Relaxed structures from a DFT study of the gas-phase reaction WF6 + HOSiH2OSiH2OH → W(OSiH2OSiH2OH)F5 + HF; second reactant: a molecular model of a pair of neighbouring silanols, surface modeled: silica

They can include metastable forms and fragments. Learned potentials proposed many of the starting structures.

A free molecule (5 F, 5 H, 3 O, 2 Si and 1 W atoms, singlet), relaxed in ωB97X-D3(BJ):
16
pbc="F F F"
W -0.355 -1.886 1.044
F -2.135 -2.003 0.573
F 1.389 -1.791 1.644
F -0.69 -0.209 1.802
F -0.799 -2.612 2.689
F -0.064 -3.582 0.397
O 0.09 -1.107 -0.536
Si 0.619 -0.108 -1.779
H 1.763 -0.799 -2.4
H -0.536 0.047 -2.683
O 1.102 1.289 -1.129
Si 0.402 2.54 -0.305
H 0.3 3.693 -1.221
H 1.268 2.811 0.864
O -1.123 2.146 0.137
H -1.233 1.569 0.903

The products' complex (6 F, 6 H, 3 O, 2 Si and 1 W atoms, singlet), relaxed in ωB97X-D3(BJ):
18
pbc="F F F"
W -0.083 -1.796 1.411
F -0.055 0.004 1.95
F -1.896 -1.634 1.134
F -0.436 -2.204 3.186
F -1.977 0.276 -1.508
F 1.708 -1.938 1.845
F -0.161 -3.582 0.991
O 0.337 -1.304 -0.283
H -1.851 0.924 -0.822
Si 1.057 -0.478 -1.557
H 2.432 -1.006 -1.63
H 0.269 -0.739 -2.769
O 1.123 1.087 -1.148
Si 0.344 2.421 -0.61
H -0.091 3.237 -1.758
H 1.256 3.131 0.309
O -1.049 1.999 0.192
H -0.927 1.601 1.066
